Relaxed structures: amorphous SiO2/HfO2 with an oxide layer of 50% B and 50% Ge

Each slab has the added oxide between SiO2 below and HfO2 above. Learned potentials melted, quenched and relaxed it. DFT then relaxed only its middle, for up to 12 steps.

A slab (B4Ge4Hf24O110Si24), relaxed in r2SCAN:
166
Lattice="10.5 0 0 0 10.5 0 0 0 29" pbc="T T F"
O 6.931 1.698 5.196
O 6.355 4.455 5.425
O 7.755 9.486 5.42
O 8.863 3.273 5.545
O 6.727 7.056 5.695
Si 7.271 3.165 5.84
O 9.401 7.14 5.783
Si 6.895 0.259 5.997
O 0.881 2.665 6.033
O 5.298 10.439 6
O 4.234 6.1 6.11
Si 8.002 7.991 6.082
Si 5.842 5.8 6.241
O 1.516 6.285 6.249
O 3.029 1.208 6.618
O 3.01 3.944 6.64
Si 10.006 3.238 6.682
Si 2.876 5.554 6.834
Si 10.464 6.344 6.789
Si 2.219 2.569 6.952
O 10.113 4.796 7.128
Si 4.367 0.51 7.203
O 7.133 3.147 7.453
O 7.339 0.576 7.556
O 8.03 8.326 7.666
O 6.109 5.636 7.828
O 9.803 2.257 8.001
O 5.075 1.674 8.106
O 10.271 7.116 8.213
O 4.183 9.731 8.165
Si 6.678 1.872 8.323
O 2.779 5.827 8.433
O 1.797 2.549 8.532
Si 8.895 7.682 8.871
O 0.749 0.165 8.995
Si 0.433 1.784 9.03
Si 6.258 6.321 9.29
O 5.182 7.562 9.277
O 7.732 6.924 9.614
O 1.588 8.026 9.581
Si 4.695 9.094 9.634
O 7.419 1.78 9.744
Si 2.164 6.476 9.835
O 9.552 8.825 9.839
Si 0.598 9.269 9.82
O 10.162 2.253 10.379
O 6.383 5.077 10.36
O 3.362 9.542 10.484
O 1.064 5.586 10.626
O 5.821 9.573 10.734
O 9.116 5.204 10.793
Si 8.583 2.013 10.855
O 3.371 6.621 10.873
Si 7.663 4.78 11.356
O 0.917 9.868 11.401
O 7.908 3.201 11.689
O 8.897 0.701 11.784
Si 10.378 5.559 11.766
Si 2.611 9.706 11.877
O 7.672 8.422 12.113
Si 6.117 8.887 12.245
O 10.197 7.108 12.291
O 2.533 2.991 12.355
Si 3.62 7.019 12.446
O 5.171 7.542 12.352
Si 10.276 0.24 12.484
O 2.9 0.632 12.536
B 2.086 1.751 12.62
O 2.712 8.39 12.747
O 4.955 4.719 12.773
O 7.512 5.532 12.793
O 0.735 1.475 12.889
O 10.411 4.567 13.041
Ge 9.012 8.062 13.137
O 2.897 5.873 13.34
Ge 3.4 4.098 13.459
O 9.929 9.572 13.505
O 5.878 9.816 13.533
Ge 6.31 4.87 13.868
O 6.682 3.182 14.212
O 4.282 2.798 14.419
B 5.579 2.49 14.607
O 2.012 3.934 14.721
O 8.523 7.592 14.716
Hf 10.355 3.836 14.939
O 4.443 7.936 14.948
O 10.07 1.947 15.38
O 6.2 5.653 15.417
O 5.856 1.401 15.469
Hf 5.223 9.672 15.496
O 8.898 4.684 15.844
B 2.305 4.54 15.92
O 3.436 10.308 15.883
O 3.465 5.098 16.182
O 0.589 8.322 16.241
Hf 4.616 6.728 16.449
Hf 9.198 8.297 16.407
O 8.909 10.252 16.552
Si 9.891 1.046 16.739
O 1.153 4.496 16.722
B 6.013 1.889 16.798
Hf 2.06 9.452 16.936
O 6.446 3.147 17.035
O 5.816 8.497 17.085
Hf 7.377 4.873 17.159
O 0.831 0.528 17.306
O 3.06 7.707 17.503
O 5.667 0.982 17.712
O 9.255 2.048 17.844
O 8.789 6.904 17.768
O 5.922 6.084 17.954
O 2.306 2.685 18.433
Ge 1.632 4.251 18.503
O 2.649 5.542 18.931
O 8.193 4.542 18.999
O 2.27 9.627 19
Hf 6.022 7.795 19.167
O 0.116 4.475 19.361
Hf 2.436 7.433 19.432
O 6.46 9.64 19.527
Hf 2.177 1.069 19.621
Hf 9.252 2.839 19.586
Hf 9.298 6.212 19.631
Hf 5.922 0.942 19.715
O 0.485 7.281 20.043
O 4.263 7.589 20.137
O 4.043 1.566 20.151
O 0.46 1.896 20.21
O 7.501 2.057 20.17
O 7.629 7.19 20.172
O 2.299 0.68 21.835
O 5.801 0.681 21.834
O 9.297 0.674 21.832
O 2.293 5.929 21.833
O 5.8 5.931 21.83
O 9.302 5.924 21.831
O 2.3 3.205 22.023
O 5.799 3.207 22.021
O 9.299 3.2 22.027
O 2.299 8.455 22.024
O 5.799 8.457 22.022
O 9.3 8.451 22.024
Hf 0.549 2.086 22.316
Hf 4.049 2.09 22.316
Hf 7.548 2.087 22.317
Hf 0.548 7.335 22.317
Hf 4.047 7.341 22.313
Hf 7.548 7.338 22.311
Hf 2.299 4.673 23.415
Hf 5.799 4.674 23.412
Hf 9.299 4.672 23.415
Hf 2.299 9.922 23.416
Hf 5.8 9.923 23.415
Hf 9.299 9.92 23.415
O 0.547 0.712 23.787
O 4.049 0.715 23.787
O 7.549 0.714 23.791
O 0.55 3.521 23.842
O 4.05 3.524 23.841
O 7.546 3.524 23.842
O 0.546 5.962 23.792
O 4.047 5.965 23.783
O 7.548 5.965 23.783
O 0.549 8.771 23.843
O 4.05 8.773 23.843
O 7.548 8.772 23.838

A slab (B4Ge4Hf24O110Si24), relaxed in r2SCAN:
166
Lattice="10.5 0 0 0 10.5 0 0 0 29" pbc="T T F"
O 0.493 5.216 5.143
O 2.573 7.153 5.33
O 10.473 7.84 5.585
O 10.097 2.412 5.746
Si 1.056 6.641 5.768
O 5.292 7.533 5.85
O 3.752 9.564 5.883
O 7.954 8.522 5.996
Si 0.107 3.94 6.135
O 7.368 5.939 6.21
Si 3.743 7.962 6.183
O 5.491 1.182 6.349
Si 6.806 7.455 6.466
Si 9.496 8.738 6.538
O 10.063 10.273 6.473
O 2.925 1.389 6.622
Si 4.159 0.345 6.775
O 1.523 3.655 6.839
O 8.011 1.134 6.883
Si 9.605 1.288 6.854
O 6.892 3.44 7.003
O 9.396 4.462 7.072
Si 7.82 4.749 7.236
Si 6.64 1.864 7.28
O 1.114 6.364 7.36
Si 2.595 2.684 7.512
O 3.295 7.754 7.747
O 3.906 3.559 7.831
O 6.683 7.696 8.078
O 9.544 8.254 8.099
O 10.08 1.79 8.348
O 5.128 5.672 8.299
O 4.412 10.347 8.311
Si 2.109 6.927 8.492
O 6.284 1.548 8.846
O 7.615 5.301 8.754
O 2.072 2.208 8.948
Si 4.027 4.717 8.952
Si 6.416 6.373 8.962
O 2.715 5.621 9.241
Si 5.242 0.487 9.543
O 1.237 7.809 9.509
Si 0.753 1.588 9.574
Si 10.11 7.864 9.554
O 1.415 0.105 9.969
O 9.555 6.425 10.05
O 4.552 4.068 10.325
O 5.752 7.083 10.296
O 5.992 9.778 10.352
O 4.018 0.979 10.517
O 9.64 8.913 10.699
Si 2.787 10.455 10.91
O 0.495 2.413 10.956
Si 5.194 8.502 10.999
O 3.592 8.982 10.95
Si 9.198 5.851 11.536
O 7.579 5.582 11.642
O 10.231 4.657 11.839
O 2.481 4.036 11.902
Si 4.123 4.05 11.888
Si 0.911 3.56 12.085
Si 9.616 8.61 12.303
O 2.185 0.432 12.355
O 5.64 8.031 12.489
O 4.781 2.722 12.559
O 4.817 5.353 12.593
Ge 6.268 6.349 12.602
O 9.527 7.037 12.588
O 8.35 9.391 12.94
O 0.496 9.078 13.004
O 9.938 0.906 13.185
Si 0.897 0.117 13.312
O 7.092 1.121 13.472
Si 8.481 0.316 13.716
O 0.845 3.183 13.668
Ge 5.713 2.17 13.911
O 7.177 6.504 14.096
O 6.562 3.522 14.607
O 1.472 0.291 14.806
O 4.53 1.459 14.981
O 8.847 3.205 15.202
O 8.744 0.013 15.299
O 4.734 6.854 15.401
B 7.536 3.076 15.488
Hf 0.229 3.492 15.525
O 1.667 7.196 15.537
Ge 6.445 6.858 15.613
O 0.21 5.384 15.797
B 0.42 6.737 15.805
Hf 2.972 0.766 15.926
O 9.922 7.633 16.142
O 3.647 9.46 16.205
O 7.018 8.412 16.407
O 1.819 2.437 16.501
Hf 3.305 7.628 16.487
O 7.147 2.361 16.588
O 6.899 5.643 16.743
Hf 8.986 9.227 16.696
O 10.137 3.082 17.796
O 10.488 10.056 17.917
O 4.746 7.437 18.136
O 2.419 0.397 18.19
O 5.319 0.402 18.192
O 5.438 3.783 18.348
O 2.149 7.834 18.307
Hf 6.499 2.038 18.375
Hf 6.313 8.843 18.375
O 7.97 10.037 18.45
Hf 1.45 2.341 18.519
B 9.03 3.188 18.595
O 2.156 4.244 18.722
Hf 6.855 5.553 18.677
O 8.328 4.301 18.839
Ge 1.458 9.379 18.85
O 7.435 7.394 18.997
O 8.437 2.008 19.119
B 1.699 5.205 19.667
Hf 9.447 0.25 19.787
Hf 4.067 0.467 19.828
Hf 4.112 3.979 19.848
O 3.047 2.21 19.851
Hf 3.773 7.547 19.918
O 0.336 1.654 20.037
O 2.835 9.343 20.133
O 0.54 5.444 20.178
O 5.459 5.605 20.223
O 2.924 5.735 20.16
O 5.363 9.085 20.189
O 0.271 9.247 20.201
O 5.532 2.032 20.258
O 4.303 0.338 21.901
O 9.553 0.335 21.896
O 4.303 3.841 21.903
O 9.555 3.836 21.893
O 4.302 7.337 21.903
O 9.552 7.335 21.893
O 1.583 0.334 22.1
O 6.832 0.334 22.087
O 1.584 3.833 22.097
O 6.833 3.834 22.088
O 1.583 7.336 22.098
O 6.83 7.332 22.095
Hf 0.47 2.084 22.382
Hf 5.718 2.083 22.378
Hf 0.47 5.584 22.378
Hf 5.716 5.582 22.386
Hf 0.469 9.083 22.381
Hf 5.718 9.084 22.38
Hf 3.057 0.334 23.488
Hf 8.304 0.332 23.479
Hf 3.055 3.834 23.489
Hf 8.306 3.831 23.478
Hf 3.055 7.334 23.49
Hf 8.307 7.33 23.48
O 9.602 5.581 23.85
O 1.91 2.084 23.914
O 4.353 2.087 23.855
O 7.159 2.082 23.902
O 9.601 2.087 23.853
O 1.91 5.585 23.909
O 4.353 5.585 23.865
O 7.16 5.58 23.907
O 1.911 9.085 23.913
O 4.354 9.086 23.859
O 7.161 9.085 23.902
O 9.602 9.08 23.853

A slab (B4Ge4Hf24O110Si24), relaxed in r2SCAN:
166
Lattice="10.5 0 0 0 10.5 0 0 0 29" pbc="T T F"
O 1.396 0.926 5.323
O 4.021 1.155 5.365
O 2.792 8.955 5.37
O 6.609 2.054 5.519
O 0.823 3.657 5.629
Si 2.76 0.124 5.784
O 9.337 1.757 5.771
O 4.261 6.503 5.82
O 4.731 3.863 5.894
Si 0.438 2.083 6.013
Si 5.057 2.26 6.051
O 1.676 6.366 6.218
Si 2.963 7.455 6.201
O 9.622 5.495 6.43
Si 7.914 2.068 6.524
Si 0.707 5.04 6.567
Si 5.08 5.308 6.619
O 6.716 5.609 6.631
O 8.079 3.522 7.228
Si 8.201 5.135 7.2
O 2.84 0.066 7.403
O 0.707 1.94 7.596
O 7.493 1.018 7.715
O 5.08 1.998 7.664
O 3.342 8.028 7.678
O 5.368 9.921 7.978
O 1.086 4.467 8.08
O 4.499 5.243 8.148
Si 3.788 9.513 8.171
Si 6.01 0.874 8.393
O 8.447 5.785 8.657
Si 0.792 3.009 8.798
O 9.812 2.844 9.416
Si 4.696 5.174 9.754
O 3.628 9.325 9.768
O 5.862 1.347 9.934
O 9.561 7.924 9.943
O 1.853 2.699 9.954
O 5.971 4.154 10.038
Si 8.8 6.453 10.103
O 4.677 6.732 10.21
O 9.457 0.281 10.304
Si 9.312 1.873 10.615
O 3.523 4.498 10.619
Si 6.291 2.711 10.748
Si 4.23 8.194 10.782
O 7.857 2.475 10.943
O 7.449 6.826 10.942
Si 9.643 9.259 10.924
O 9.65 5.364 10.959
Si 2.461 3.477 11.246
O 5.662 8.795 11.295
O 0.603 9.258 11.612
O 3.027 8.002 11.846
Si 7.031 8.12 11.84
O 10.181 2.382 11.889
O 8.319 9.114 11.879
Ge 10.185 4.148 12.105
O 1.413 4.379 12.105
O 3.109 2.356 12.218
O 5.65 2.74 12.232
Si 1.746 8.662 12.614
Si 4.44 2.123 13.098
O 6.635 7.738 13.353
O 4.689 0.572 13.47
O 9.227 4.328 13.532
O 0.97 7.504 13.475
O 2.321 9.734 13.667
B 5.479 0.122 14.516
O 4.305 2.887 14.549
O 6.753 0.575 14.559
O 8.677 1.941 14.668
B 8.096 0.699 14.798
Si 8.591 3.534 14.781
Ge 7.051 7.227 14.924
O 7.019 3.941 14.96
O 8.621 6.576 15.092
Si 1.21 7.418 15.08
O 8.87 10.148 15.148
O 5.748 5.967 15.15
O 2.857 7.325 15.3
O 4.857 9.867 15.487
B 6.176 4.7 15.638
Hf 2.67 9.894 15.604
O 2.42 1.337 15.667
O 0.556 6.114 15.714
Si 3.344 2.637 15.845
O 0.932 8.839 15.85
O 2.526 4.013 16.102
O 9.291 4.064 16.142
O 6.928 8.379 16.18
Hf 3.862 5.941 16.298
Ge 9.468 5.962 16.585
O 5.396 4.428 16.728
Hf 8.927 9.317 16.92
O 4.103 2.371 17.314
O 4.562 7.32 17.515
O 7.875 5.493 17.635
O 9.688 7.497 17.592
Hf 5.525 9.149 17.565
O 3.587 9.986 17.628
O 7.2 10.463 17.623
O 10.187 10.399 17.897
O 0.077 2.602 17.982
O 7.023 2.688 17.988
O 0.011 5.132 18.019
O 3.204 5.268 18.039
Hf 1.684 3.827 18.142
Ge 5.371 3.288 18.268
Hf 8.839 3.59 18.274
O 7.194 8.138 18.646
O 2.139 2.137 19.19
Hf 3.513 0.619 19.323
Hf 0.251 1.033 19.349
Hf 7.041 0.963 19.38
Hf 7.003 6.167 19.434
O 5.186 1.997 19.545
O 5.442 4.649 19.461
Hf 0.136 6.511 19.517
Hf 3.567 6.53 19.543
O 1.811 7.475 19.492
O 8.826 1.897 19.617
B 8.149 8.47 19.559
O 5.342 9.991 19.611
O 8.644 4.714 19.925
O 1.633 4.831 19.914
O 8.481 9.748 19.879
O 1.789 10.206 19.918
O 5.329 7.166 20.022
O 8.774 7.369 20.094
O 0.013 0.613 21.519
O 3.522 0.613 21.521
O 7.012 0.614 21.522
O 0.017 5.864 21.519
O 3.521 5.862 21.52
O 7.015 5.864 21.52
O 0.017 3.333 21.708
O 3.519 3.332 21.71
O 7.021 3.334 21.712
O 0.013 8.585 21.722
O 3.516 8.584 21.72
O 7.011 8.583 21.721
Hf 1.768 4.447 21.997
Hf 8.768 4.448 21.998
Hf 5.269 4.45 21.997
Hf 1.764 9.695 22.003
Hf 5.264 9.7 22.009
Hf 8.761 9.697 22.006
Hf 0.015 1.861 23.102
Hf 3.517 1.861 23.104
Hf 7.017 1.862 23.106
Hf 0.013 7.107 23.109
Hf 3.515 7.108 23.108
Hf 7.011 7.108 23.11
O 1.765 0.561 23.476
O 5.265 0.565 23.485
O 8.762 0.562 23.478
O 1.766 3.003 23.522
O 5.267 3.008 23.523
O 8.769 3.006 23.528
O 1.764 5.808 23.475
O 5.266 5.81 23.479
O 8.765 5.81 23.477
O 1.764 8.251 23.531
O 5.262 8.255 23.538
O 8.761 8.252 23.533

A slab (B4Ge4Hf24O110Si24), relaxed in r2SCAN:
166
Lattice="10.5 0 0 0 10.5 0 0 0 29" pbc="T T F"
O 1.267 0.123 5.303
O 0.49 7.967 5.407
O 6.557 0.323 5.497
O 2.345 2.781 5.474
O 9.202 10.196 5.543
O 3.813 0.568 5.614
O 9.549 5.747 5.795
Si 2.338 1.19 5.932
O 5.148 8.707 5.904
Si 0.176 9.542 5.875
O 1.743 5.409 5.96
O 7.135 4.186 6.121
O 4.388 4.452 6.188
Si 0.481 6.482 6.193
O 7.004 6.656 6.216
Si 5.132 10.328 6.16
Si 2.765 4.144 6.33
Si 7.849 10.387 6.428
Si 8.097 5.47 6.496
Si 6.256 7.944 6.835
Si 5.749 4.013 7.011
O 7.51 8.94 7.099
O 1.971 1.234 7.516
O 0.181 9.492 7.489
O 5.652 2.505 7.565
O 7.8 0.941 7.689
O 5.297 0.058 7.785
O 0.517 6.892 7.767
O 2.685 3.723 7.9
O 8.501 5.274 8.072
O 5.387 7.601 8.165
Si 6.307 1.23 8.337
O 5.978 4.854 8.402
Si 2.272 2.344 8.645
Si 0.326 8.301 8.557
Si 7.355 5.193 9.238
O 9.55 8.103 9.489
O 1.622 8.625 9.466
O 1.056 2.913 9.609
O 3.269 1.604 9.676
Si 5.605 7.378 9.735
O 7.03 6.625 9.917
O 6.296 1.29 9.956
O 4.39 6.467 10.219
O 7.753 4.201 10.457
O 5.696 8.717 10.654
O 2.602 4.744 10.781
Si 1.474 3.606 11.036
Si 9.394 8.213 11.082
Si 1.763 8.756 11.072
Si 2.98 1.183 11.227
O 8.23 9.264 11.344
Si 3.33 6.07 11.352
O 2.482 10.156 11.41
Si 5.932 1.345 11.559
O 2.432 7.405 11.635
O 0.269 8.833 11.72
O 9.062 6.808 11.768
O 4.379 1.347 11.948
O 1.987 2.292 11.886
O 0.375 4.399 11.878
Si 6.729 9.048 11.878
Si 7.535 3.904 12.055
O 6.449 2.737 12.161
O 6.426 0.046 12.389
O 4.051 5.722 12.74
O 8.829 3.352 12.847
O 7.06 5.268 12.864
O 6.71 7.793 12.937
Si 10.135 4.212 13.314
Ge 8.317 6.64 13.373
O 9.631 5.59 13.993
Hf 5.406 6.238 14.023
O 9.131 8.255 14.075
B 10.278 8.701 14.217
O 0.618 3.473 14.348
O 0.927 9.122 14.536
O 2.946 10.227 14.503
B 1.654 10.29 14.85
B 3.94 0.615 14.956
O 7.392 6.601 15.023
O 4.589 7.705 15.01
O 5.156 0.011 15.236
O 3.634 1.9 15.17
O 1.012 0.816 15.444
O 5.247 4.843 15.399
O 6.786 2.844 15.623
Hf 1.948 2.874 15.644
O 8.599 0.427 15.771
Ge 4.896 8.97 16.134
Ge 7.269 1.357 16.42
O 2.737 4.409 16.448
Si 6.096 4.061 16.496
Ge 7.393 6.951 16.714
Hf 10.108 0.884 17.046
O 6.354 8.361 17.049
O 3.617 9.398 17.232
O 0.822 2.501 17.348
O 6.897 5.336 17.351
O 6.32 0.446 17.539
O 8.443 2.27 17.517
O 5.593 3.269 17.828
O 8.697 7.224 17.842
O 0.677 9.914 17.812
O 4.496 6.353 18.017
O 1.391 6.236 18.1
Hf 3.032 5.089 18.246
O 3.083 2.881 18.747
O 8.542 9.544 18.828
B 8.546 8.09 19.038
Hf 3.291 9.613 19.168
Hf 6.406 9.899 19.238
O 9.948 4.094 19.333
O 9.963 1.325 19.352
Hf 1.166 2.648 19.386
Hf 8.382 2.824 19.39
Hf 5.806 6.112 19.431
Hf 0.21 5.978 19.531
O 4.874 8.507 19.537
O 4.629 0.642 19.581
Hf 4.885 2.679 19.574
Hf 0.065 9.736 19.645
O 7.297 7.824 19.812
O 9.748 7.812 19.823
O 4.509 4.684 19.935
O 1.895 0.781 19.981
O 7.191 1.249 20.009
O 7.216 4.447 19.959
O 1.789 4.613 20.018
O 1.859 8.402 19.967
O 0.689 2.787 21.61
O 5.936 2.792 21.615
O 0.681 6.29 21.614
O 5.933 6.286 21.6
O 0.682 9.781 21.616
O 5.936 9.782 21.608
O 3.213 2.785 21.809
O 8.462 2.789 21.803
O 3.207 6.286 21.802
O 8.46 6.289 21.812
O 3.21 9.784 21.803
O 8.461 9.79 21.816
Hf 2.098 1.035 22.095
Hf 7.349 1.039 22.099
Hf 2.097 4.535 22.093
Hf 7.346 4.539 22.094
Hf 2.092 8.036 22.097
Hf 7.348 8.038 22.094
Hf 4.681 2.786 23.198
Hf 9.933 2.788 23.192
Hf 4.683 6.285 23.185
Hf 9.931 6.287 23.201
Hf 4.682 9.783 23.191
Hf 9.934 9.787 23.203
O 0.726 1.038 23.565
O 3.535 1.034 23.622
O 5.975 1.035 23.566
O 8.786 1.044 23.627
O 0.726 4.539 23.565
O 3.535 4.537 23.619
O 5.976 4.543 23.566
O 8.784 4.536 23.622
O 0.725 8.038 23.575
O 3.534 8.036 23.618
O 5.974 8.032 23.561
O 8.783 8.039 23.628

A slab (B4Ge4Hf24O110Si24), relaxed in r2SCAN:
166
Lattice="10.5 0 0 0 10.5 0 0 0 29" pbc="T T F"
O 7.506 3.908 5.193
O 5.923 6.235 5.383
O 10.264 2.8 5.471
Si 8.931 3.667 5.979
O 4.933 3.802 6.026
Si 6.281 4.722 5.954
O 3.517 6.931 6.012
O 5.306 8.948 6.025
O 1.143 0.468 6.101
O 2.437 2.69 6.107
Si 5.055 7.336 6.248
O 4.754 1.205 6.318
O 9.44 5.187 6.289
Si 0.943 2.064 6.386
O 1.452 8.335 6.507
Si 3.985 2.627 6.655
O 1.377 5.684 6.832
Si 2.263 7.018 7.015
Si 4.836 10.209 6.983
Si 1.723 9.815 7.086
O 8.547 2.899 7.362
O 6.855 5.044 7.444
O 3.308 9.922 7.411
Si 10.419 5.594 7.51
O 5.298 7.05 7.836
O 0.447 2.175 7.956
O 3.798 2.827 8.26
O 10.167 6.987 8.287
O 5.816 10.239 8.289
Si 6.586 6.3 8.428
Si 9.658 3 8.541
O 7.691 7.498 8.493
O 1.031 9.946 8.507
O 2.628 7.058 8.595
O 10.247 4.505 8.693
Si 9.08 7.416 9.384
O 8.992 2.29 9.81
Si 4.109 2.808 9.843
Si 5.064 10.302 9.788
O 6.521 5.703 9.908
O 9.557 8.867 9.851
Si 3.081 7.726 10
O 4.196 8.921 10.001
Si 0.562 9.467 9.992
O 4.153 1.162 10.099
O 5.538 3.346 10.372
O 3.055 3.906 10.519
O 1.712 8.457 10.563
O 3.668 6.316 10.652
O 9.229 6.406 10.672
B 2.776 5.247 10.77
O 6.291 10.31 10.822
Si 6.391 4.559 11.03
O 0.229 0.048 11.182
O 1.557 5.731 11.172
Si 9.027 2.904 11.309
O 10.382 3.746 11.349
O 7.78 3.887 11.511
Ge 10.404 5.454 11.583
O 5.83 5.309 12.331
Si 9.638 0.224 12.384
O 9.161 1.76 12.418
O 8.249 9.881 12.446
Si 6.673 10.333 12.384
O 6.427 1.328 12.965
O 5.717 9.3 13.18
O 10.063 5.599 13.27
O 3.789 7.379 13.325
O 2.86 10.008 13.539
B 3.082 6.303 13.829
O 10.422 10.353 13.785
O 3.752 5.106 13.862
Si 5.391 5.081 13.862
Ge 4.189 8.955 13.905
O 1.815 6.455 14.237
O 5.984 3.622 14.261
Si 6.15 2.018 14.407
Ge 1.543 0.153 14.508
Si 0.339 5.927 14.667
O 2.002 1.821 14.78
O 5.949 6.305 14.835
O 4.819 1.265 15.007
O 10.045 7.218 15.226
O 7.471 1.676 15.31
O 4.535 8.693 15.646
Ge 3.423 2.013 15.811
O 0.365 4.782 15.786
Hf 9.771 8.976 15.845
O 7.868 9.322 15.835
O 1.147 9.801 15.941
Si 5.266 7.193 16.032
O 4.014 3.571 16.107
O 4.067 6.362 16.63
B 7.556 1.693 16.666
O 3.028 0.997 17.251
O 6.208 7.716 17.261
O 8.445 0.876 17.363
O 6.666 2.511 17.36
Hf 3.727 4.676 17.721
O 5.722 0.058 17.819
O 9.305 3.203 17.754
O 2.074 3.403 17.817
Hf 0.381 4.548 17.791
O 9.072 5.768 17.761
O 1.976 5.948 17.767
O 9.456 8.667 17.814
Hf 7.47 9.44 17.795
Hf 3.917 9.718 17.891
O 5.806 5.096 17.994
Hf 7.635 4.301 18.19
O 1.974 9.053 18.363
O 4.22 2.898 19.111
O 4.173 8.11 19.076
B 0.885 9.353 19.148
Hf 5.851 1.648 19.216
Hf 9.233 1.744 19.23
Hf 2.359 1.93 19.175
Hf 5.779 6.78 19.189
Hf 2.266 7.094 19.302
Hf 9.225 7.083 19.273
O 7.416 8.085 19.378
O 0.536 0.133 19.495
O 3.903 0.344 19.631
O 0.499 2.651 19.555
O 7.561 0.304 19.674
O 7.53 2.898 19.669
O 0.398 5.65 19.671
O 3.889 5.685 19.668
O 7.549 5.618 19.759
O 0.459 8.221 19.813
O 2.236 6.736 21.338
O 5.734 6.74 21.337
O 9.24 6.736 21.341
O 2.237 1.488 21.354
O 5.738 1.492 21.354
O 9.238 1.487 21.355
O 2.237 4.206 21.539
O 5.739 4.211 21.541
O 9.241 4.206 21.537
O 2.236 9.461 21.545
O 5.739 9.464 21.549
O 9.237 9.46 21.545
Hf 0.487 0.075 21.837
Hf 3.987 0.075 21.836
Hf 7.489 0.076 21.838
Hf 0.489 5.323 21.82
Hf 3.987 5.322 21.819
Hf 7.491 5.322 21.817
Hf 2.238 2.738 22.936
Hf 5.739 2.74 22.936
Hf 9.24 2.74 22.936
Hf 2.236 7.982 22.927
Hf 5.737 7.982 22.927
Hf 9.237 7.984 22.928
O 0.491 1.441 23.313
O 3.989 1.44 23.312
O 7.489 1.443 23.313
O 0.491 6.686 23.297
O 3.986 6.685 23.295
O 7.486 6.688 23.291
O 0.488 3.885 23.355
O 3.987 3.883 23.352
O 7.491 3.885 23.351
O 0.485 9.128 23.358
O 3.986 9.127 23.356
O 7.488 9.128 23.36
